Relaxed point defects in B3P2As (Cmc21)

Each is one defect in a periodic cell, named by the atoms that it adds and removes. Nearby atoms may have rearranged, and its site needn't be the most stable one. Unless it was free, the lattice is the bulk crystal's, which may come from another functional.

As in place of one B atom (As13B35P24, charge +2), loosely relaxed in r2SCAN:
72
Lattice="-9.7417 0 0 -4.8709 8.437 0 0 0 -10.7722" pbc="T T T"
B -4.83 1.021 -10.696
B -9.734 3.862 -10.699
B -4.908 6.62 -10.704
P -3.216 1.88 -10.08
P -11.364 4.691 -10.079
P -8.098 4.71 -10.068
As -4.858 4.668 -10.054
P -6.519 7.504 -10.066
As -9.916 1.957 -9.983
P -6.312 2.028 -9.993
P -12.997 7.278 -9.998
As -9.757 7.49 -10.05
B -3.17 1.912 -8.088
B -11.419 4.716 -8.087
B -8.043 4.729 -8.083
B -6.557 7.53 -8.082
B -6.526 1.927 -8.042
B -4.864 4.607 -7.981
B -9.745 7.421 -7.985
B -12.921 7.507 -8.047
B -9.75 1.801 -7.945
P -8.097 0.923 -7.403
As -4.847 0.947 -7.353
P -1.648 0.92 -7.37
P -3.228 3.736 -7.381
As -9.73 3.779 -7.353
P -6.505 3.76 -7.365
P -11.369 6.54 -7.371
P -8.108 6.553 -7.379
As -4.882 6.568 -7.353
B -8.049 0.902 -5.408
B -1.7 0.89 -5.393
B -6.559 3.725 -5.393
B -3.18 3.714 -5.394
B -11.425 6.512 -5.397
B -8.059 6.53 -5.391
B -4.857 1.014 -5.296
B -9.734 3.839 -5.293
B -4.878 6.634 -5.295
As -9.754 1.866 -4.715
P -6.487 1.895 -4.727
P -3.226 1.883 -4.694
P -11.373 4.694 -4.692
P -8.097 4.701 -4.69
As -4.867 4.67 -4.678
P -12.97 7.489 -4.732
As -9.745 7.483 -4.674
P -6.508 7.505 -4.689
B -12.923 7.502 -2.75
B -6.526 1.93 -2.748
B -3.177 1.917 -2.71
B -11.427 4.714 -2.708
B -8.047 4.733 -2.705
B -6.561 7.528 -2.704
B -9.775 1.812 -2.646
B -4.861 4.604 -2.613
B -9.745 7.42 -2.604
P -8.115 0.931 -2.263
P -1.647 0.923 -2.013
As -4.864 0.955 -1.995
P -3.231 3.737 -2.001
As -9.734 3.769 -1.995
P -6.507 3.752 -2.016
P -11.382 6.547 -2.012
P -8.112 6.554 -1.998
As -4.873 6.571 -2.001
As -8.044 0.904 -0.028
B -1.715 0.879 -0.028
B -3.173 3.712 -0.018
B -6.559 3.755 -0.031
B -11.421 6.488 -0.025
B -8.07 6.537 -0.014

As in place of one B atom (As13B35P24, charge +1, atomic moments summing to 0.5 μB), loosely relaxed in r2SCAN:
72
Lattice="-9.7417 0 0 -4.8709 8.437 0 0 0 -10.7722" pbc="T T T"
B -4.84 1.023 -10.692
B -9.744 3.868 -10.691
B -4.898 6.621 -10.697
P -3.223 1.879 -10.086
P -11.363 4.695 -10.081
P -8.102 4.706 -10.072
As -4.871 4.669 -10.065
As -9.748 7.485 -10.058
P -6.505 7.518 -10.071
As -9.97 2.007 -9.962
P -6.326 2.007 -10.001
P -12.965 7.205 -9.965
B -6.528 1.923 -8.054
B -3.172 1.912 -8.095
B -11.419 4.719 -8.093
B -8.045 4.729 -8.086
B -6.556 7.536 -8.085
B -4.867 4.607 -7.992
B -9.743 7.418 -7.989
B -12.914 7.49 -8.046
B -9.766 1.811 -7.944
P -8.106 0.921 -7.414
As -4.851 0.947 -7.36
P -1.653 0.924 -7.37
P -3.229 3.739 -7.389
As -9.733 3.78 -7.353
P -6.506 3.757 -7.375
P -11.366 6.537 -7.372
P -8.107 6.554 -7.383
As -4.883 6.567 -7.355
B -8.05 0.903 -5.413
B -1.703 0.891 -5.394
B -6.559 3.727 -5.402
B -3.18 3.716 -5.4
B -11.422 6.51 -5.398
B -8.057 6.532 -5.392
B -4.855 1.015 -5.301
B -9.735 3.843 -5.295
B -4.878 6.635 -5.297
As -9.754 1.868 -4.713
P -6.484 1.898 -4.736
P -3.226 1.885 -4.694
P -11.373 4.694 -4.689
P -8.097 4.702 -4.688
As -4.867 4.672 -4.679
P -12.968 7.489 -4.732
As -9.745 7.484 -4.67
P -6.507 7.508 -4.685
B -6.518 1.934 -2.762
B -12.914 7.508 -2.753
B -3.172 1.917 -2.709
B -11.423 4.716 -2.705
B -8.046 4.734 -2.7
B -6.557 7.531 -2.698
B -9.758 1.809 -2.643
B -4.86 4.609 -2.613
B -9.742 7.422 -2.598
P -8.091 0.937 -2.267
P -1.638 0.928 -2.007
As -4.863 0.96 -1.991
P -6.504 3.75 -2.015
P -3.23 3.739 -2.001
As -9.735 3.766 -1.986
P -11.382 6.546 -2.006
P -8.107 6.556 -1.99
As -4.864 6.579 -1.994
As -8.087 0.868 -0.009
B -1.72 0.892 -0.023
B -6.564 3.742 -0.028
B -3.176 3.714 -0.016
B -11.413 6.482 -0.021
B -8.055 6.537 -0.005

B in place of one As atom (As11B37P24, charge -1, atomic moments summing to 0.7 μB), loosely relaxed in r2SCAN:
72
Lattice="-9.7417 0 0 -4.8709 8.437 0 0 0 -10.7722" pbc="T T T"
B -8.194 0.984 -10.734
B -4.859 1.017 -10.684
B -1.5 0.986 -10.714
B -4.869 6.636 -10.684
B -9.716 3.61 -10.619
P -6.553 1.89 -10.077
P -3.186 1.886 -10.077
P -11.36 4.652 -10.072
P -8.128 4.664 -10.079
As -4.875 4.671 -10.062
P -13.006 7.543 -10.076
As -9.744 7.483 -10.067
P -6.494 7.543 -10.082
B -9.789 1.871 -10.028
B -9.758 1.795 -8.221
B -6.565 1.91 -8.097
B -3.18 1.915 -8.098
B -11.43 4.717 -8.094
B -8.057 4.726 -8.097
B -12.927 7.544 -8.098
B -6.562 7.536 -8.099
B -4.876 4.608 -7.993
B -9.747 7.422 -7.996
P -8.136 0.945 -7.43
P -1.615 0.941 -7.429
As -4.87 0.957 -7.376
As -9.737 3.733 -7.407
P -6.517 3.74 -7.389
P -3.234 3.737 -7.385
P -11.385 6.553 -7.392
P -8.106 6.551 -7.391
As -4.87 6.581 -7.375
B -8.066 0.91 -5.43
B -1.682 0.902 -5.43
B -6.564 3.711 -5.4
B -3.184 3.716 -5.396
B -11.436 6.522 -5.4
B -8.053 6.528 -5.399
B -4.868 1.019 -5.301
B -9.737 3.824 -5.326
B -4.869 6.643 -5.302
As -9.747 1.864 -4.688
P -6.515 1.883 -4.696
P -3.22 1.88 -4.695
P -11.371 4.693 -4.692
P -8.107 4.693 -4.694
As -4.874 4.673 -4.676
P -12.976 7.518 -4.696
As -9.745 7.484 -4.679
P -6.504 7.519 -4.693
B -6.564 1.904 -2.697
B -3.161 1.908 -2.697
B -11.414 4.712 -2.696
B -8.056 4.719 -2.698
B -12.92 7.549 -2.697
B -6.554 7.546 -2.695
B -9.744 1.799 -2.631
B -4.869 4.605 -2.607
B -9.739 7.42 -2.607
P -8.122 0.941 -1.961
P -1.607 0.94 -1.957
As -4.861 0.954 -1.98
P -6.508 3.739 -1.997
P -3.228 3.736 -1.995
P -8.101 6.55 -1.993
P -11.375 6.552 -1.995
As -4.865 6.577 -1.984
As -9.73 3.737 -1.938
B -6.559 3.711 -0.008
B -3.18 3.713 -0.006
B -11.427 6.514 -0.009
B -8.046 6.521 -0.005

B in place of one P atom (As24B73P47, charge -2), relaxed in r2SCAN:
144
Lattice="9.7417 5.6246 -5.3861 9.7417 -5.6246 5.3861 0 -11.2493 -5.3861" pbc="T T T"
B 8.062 -6.523 -8.08
B 11.441 -6.377 -8.041
B 9.884 -3.915 -7.936
P 6.52 -7.507 -7.383
As 9.779 -7.451 -7.379
P 12.946 -7.475 -7.392
P 8.154 -4.691 -7.389
B 11.383 -4.704 -7.383
As 9.756 -1.91 -7.375
B 11.436 -4.728 -5.547
B 11.434 -10.35 -5.399
B 1.691 -10.349 -5.412
B 8.05 -10.348 -5.398
B 17.808 -10.346 -5.392
B 3.176 -7.551 -5.39
B 6.564 -7.538 -5.395
B 12.917 -7.532 -5.405
B 16.304 -7.538 -5.393
B 8.06 -4.722 -5.401
B 6.563 -1.914 -5.397
B 12.918 -1.924 -5.405
B 8.055 0.9 -5.397
B 11.433 0.897 -5.395
B 4.857 -10.229 -5.29
B 14.617 -10.233 -5.299
B 9.749 -7.416 -5.307
B 4.874 -4.614 -5.298
B 14.606 -4.609 -5.307
B 9.743 -1.806 -5.304
B 9.755 3.838 -5.29
P 3.209 -9.376 -4.656
P 6.505 -9.367 -4.688
As 9.743 -9.383 -4.684
P 12.976 -9.358 -4.696
P 16.262 -9.367 -4.689
As 4.866 -6.587 -4.674
As 14.608 -6.577 -4.681
P 8.109 -6.55 -4.695
P 11.384 -6.518 -4.721
As 9.775 -3.785 -4.703
P 12.945 -3.761 -4.721
P 6.518 -3.745 -4.695
P 8.11 -0.931 -4.696
P 11.38 -0.935 -4.697
As 9.745 1.865 -4.673
B 8.053 -12.153 -2.703
B 11.434 -12.154 -2.703
B 3.051 -9.413 -2.656
B 6.55 -9.348 -2.698
B 12.927 -9.339 -2.707
B 16.328 -9.345 -2.698
B 1.688 -6.535 -2.694
B 8.048 -6.528 -2.707
B 11.436 -6.524 -2.724
B 17.808 -6.535 -2.698
B 3.179 -3.714 -2.702
B 6.561 -3.715 -2.706
B 12.92 -3.715 -2.725
B 16.307 -3.716 -2.708
B 8.052 -0.9 -2.707
B 11.434 -0.9 -2.708
B 6.563 1.912 -2.702
B 12.92 1.931 -2.699
B 4.868 -12.261 -2.594
B 14.616 -12.269 -2.603
B 9.743 -9.455 -2.61
B 4.854 -6.657 -2.6
B 14.618 -6.644 -2.608
B 9.743 -3.83 -2.622
B 4.871 -1.016 -2.603
B 14.614 -1.017 -2.61
B 9.744 1.811 -2.599
P 6.508 -13.132 -1.996
As 9.743 -13.113 -1.977
P 12.975 -13.138 -1.994
As 4.826 -10.287 -1.993
P 8.1 -10.323 -2.001
P 11.384 -10.323 -1.999
As 14.625 -10.296 -1.985
P 3.214 -7.557 -2.007
P 6.506 -7.515 -2.001
As 9.747 -7.483 -1.99
P 12.973 -7.51 -2.004
P 16.26 -7.513 -2
P 1.64 -4.706 -1.997
As 4.87 -4.681 -1.985
P 8.105 -4.698 -2.003
P 11.382 -4.699 -2.007
As 14.611 -4.67 -1.989
P 17.849 -4.704 -2
P 3.231 -1.886 -1.994
P 6.512 -1.887 -1.999
As 9.743 -1.865 -1.99
P 12.974 -1.89 -2.005
P 16.254 -1.887 -1.999
P 8.108 0.929 -2.001
P 11.382 0.931 -2.001
As 4.872 0.954 -1.977
As 14.61 0.955 -1.986
B 8.052 -10.353 -0.012
B 11.434 -10.356 -0.01
B 6.561 -7.54 -0.013
B 12.923 -7.539 -0.014
B 8.05 -4.726 -0.015
B 11.434 -4.726 -0.019
B 3.171 -1.903 -0.004
B 6.559 -1.911 -0.01
B 12.922 -1.913 -0.015
B 16.31 -1.911 -0.01
B 9.744 -13.062 0.095
B 9.743 -7.422 0.083
B 4.868 -4.611 0.088
B 14.614 -4.609 0.084
B 9.741 -1.798 0.083
P 8.108 -12.183 0.699
P 11.381 -12.184 0.702
P 6.505 -9.37 0.688
As 9.743 -9.392 0.709
P 12.976 -9.367 0.695
As 4.863 -6.584 0.703
P 8.103 -6.554 0.694
P 11.383 -6.553 0.692
As 14.614 -6.578 0.71
As 9.742 -3.768 0.707
P 3.229 -3.733 0.697
P 6.509 -3.74 0.694
P 12.974 -3.741 0.693
P 16.256 -3.74 0.694
As 4.868 -0.951 0.719
As 14.615 -0.954 0.71
P 1.644 -0.902 0.73
P 8.103 -0.927 0.694
P 11.382 -0.928 0.693
P 17.852 -0.925 0.703
As 9.764 -15.031 0.752
B 8.055 -6.525 2.683
B 11.435 -6.525 2.678
B 6.565 -3.713 2.684
B 12.923 -3.714 2.678
B 9.746 -9.452 2.782
B 9.745 -3.83 2.776
As 9.748 -7.483 3.41
P 8.107 -4.697 3.392
P 11.383 -4.698 3.387

B in place of one As atom (As23B73P48, charge -2), relaxed in r2SCAN:
144
Lattice="9.7417 5.6246 -5.3861 9.7417 -5.6246 5.3861 0 -11.2493 -5.3861" pbc="T T T"
B 9.743 -3.832 -8.217
B 8.054 -6.516 -8.098
B 11.431 -6.518 -8.098
P 6.515 -7.504 -7.39
As 9.742 -7.477 -7.374
P 12.969 -7.505 -7.39
P 8.139 -4.678 -7.43
P 11.345 -4.679 -7.428
As 9.74 -1.904 -7.411
B 8.043 -10.351 -5.397
B 11.435 -10.352 -5.397
B 3.17 -7.54 -5.388
B 6.56 -7.535 -5.401
B 12.922 -7.536 -5.4
B 16.31 -7.54 -5.387
B 8.057 -4.72 -5.428
B 11.425 -4.721 -5.427
B 6.56 -1.912 -5.401
B 12.92 -1.913 -5.402
B 8.05 0.901 -5.4
B 11.43 0.899 -5.401
B 1.5 -10.245 -5.323
B 4.837 -10.226 -5.292
B 14.643 -10.224 -5.291
B 17.979 -10.246 -5.325
B 9.741 -7.422 -5.302
B 4.869 -4.611 -5.302
B 14.611 -4.611 -5.302
B 9.74 -1.801 -5.326
B 9.74 3.832 -5.288
P 3.166 -9.37 -4.696
P 6.495 -9.364 -4.694
As 9.74 -9.389 -4.677
P 12.984 -9.365 -4.693
P 16.317 -9.371 -4.697
As 4.863 -6.582 -4.681
As 14.618 -6.581 -4.68
P 8.102 -6.546 -4.702
P 11.381 -6.547 -4.702
As 9.742 -3.764 -4.691
P 6.513 -3.743 -4.703
P 12.969 -3.743 -4.701
P 8.106 -0.928 -4.701
P 11.376 -0.93 -4.702
As 9.741 1.863 -4.68
B 8.064 -12.162 -2.695
B 11.417 -12.163 -2.695
B 3.17 -9.338 -2.712
B 6.562 -9.342 -2.704
B 12.918 -9.343 -2.703
B 16.313 -9.337 -2.712
B 1.683 -6.532 -2.709
B 8.051 -6.524 -2.712
B 11.432 -6.524 -2.711
B 17.799 -6.53 -2.709
B 3.174 -3.709 -2.704
B 6.562 -3.712 -2.712
B 12.92 -3.712 -2.711
B 16.307 -3.707 -2.704
B 8.05 -0.9 -2.711
B 11.432 -0.901 -2.711
B 6.556 1.914 -2.704
B 12.925 1.913 -2.704
B 4.875 -12.267 -2.603
B 14.609 -12.266 -2.603
B 9.741 -9.456 -2.604
B 4.867 -6.642 -2.608
B 14.615 -6.642 -2.607
B 9.742 -3.829 -2.619
B 4.868 -1.014 -2.603
B 14.615 -1.012 -2.603
B 9.741 1.799 -2.607
P 6.515 -13.136 -1.99
P 12.967 -13.135 -1.991
As 4.863 -10.293 -1.99
P 8.104 -10.332 -1.995
P 11.377 -10.333 -1.995
As 14.62 -10.292 -1.99
P 3.224 -7.512 -2.003
P 6.51 -7.511 -2.002
As 9.741 -7.484 -1.982
P 12.972 -7.512 -2.001
P 16.258 -7.512 -2.002
P 1.636 -4.705 -2.004
As 4.869 -4.67 -1.986
P 8.103 -4.696 -2.004
P 11.38 -4.697 -2.003
As 14.614 -4.669 -1.985
P 17.845 -4.703 -2.003
P 3.223 -1.878 -1.995
P 6.509 -1.885 -1.998
As 9.741 -1.861 -1.99
P 12.974 -1.884 -1.998
P 16.26 -1.876 -1.994
P 8.1 0.928 -2.001
P 11.382 0.927 -2.001
As 4.859 0.957 -1.98
As 14.623 0.958 -1.978
As 9.74 -13.143 -1.932
B 8.059 -10.379 -0.004
B 11.42 -10.38 -0.004
B 6.565 -7.538 -0.011
B 12.916 -7.54 -0.01
B 8.05 -4.723 -0.019
B 11.432 -4.724 -0.018
B 3.157 -1.889 -0.005
B 6.56 -1.911 -0.007
B 12.922 -1.91 -0.007
B 16.324 -1.889 -0.004
B 9.74 -7.421 0.093
B 4.869 -4.603 0.088
B 14.612 -4.603 0.089
B 9.74 -1.797 0.079
B 9.74 -13.271 0.165
B 9.744 -15.016 0.707
P 8.141 -12.228 0.693
P 11.341 -12.229 0.692
P 6.516 -9.374 0.692
As 9.74 -9.397 0.711
P 12.964 -9.376 0.692
As 4.869 -6.578 0.71
As 14.612 -6.578 0.709
P 8.103 -6.546 0.702
P 11.379 -6.547 0.702
As 9.741 -3.765 0.702
P 3.224 -3.728 0.693
P 6.513 -3.74 0.702
P 12.969 -3.739 0.703
P 16.257 -3.727 0.692
P 1.611 -0.872 0.689
As 4.863 -0.949 0.711
P 8.105 -0.929 0.701
P 11.377 -0.93 0.701
As 14.619 -0.947 0.711
P 17.871 -0.871 0.69
B 8.057 -6.504 2.695
B 11.426 -6.506 2.695
B 6.581 -3.716 2.695
B 12.902 -3.716 2.695
B 9.741 -9.449 2.782
B 9.742 -3.824 2.754
As 9.741 -7.48 3.412
P 8.135 -4.678 3.433
P 11.348 -4.679 3.433
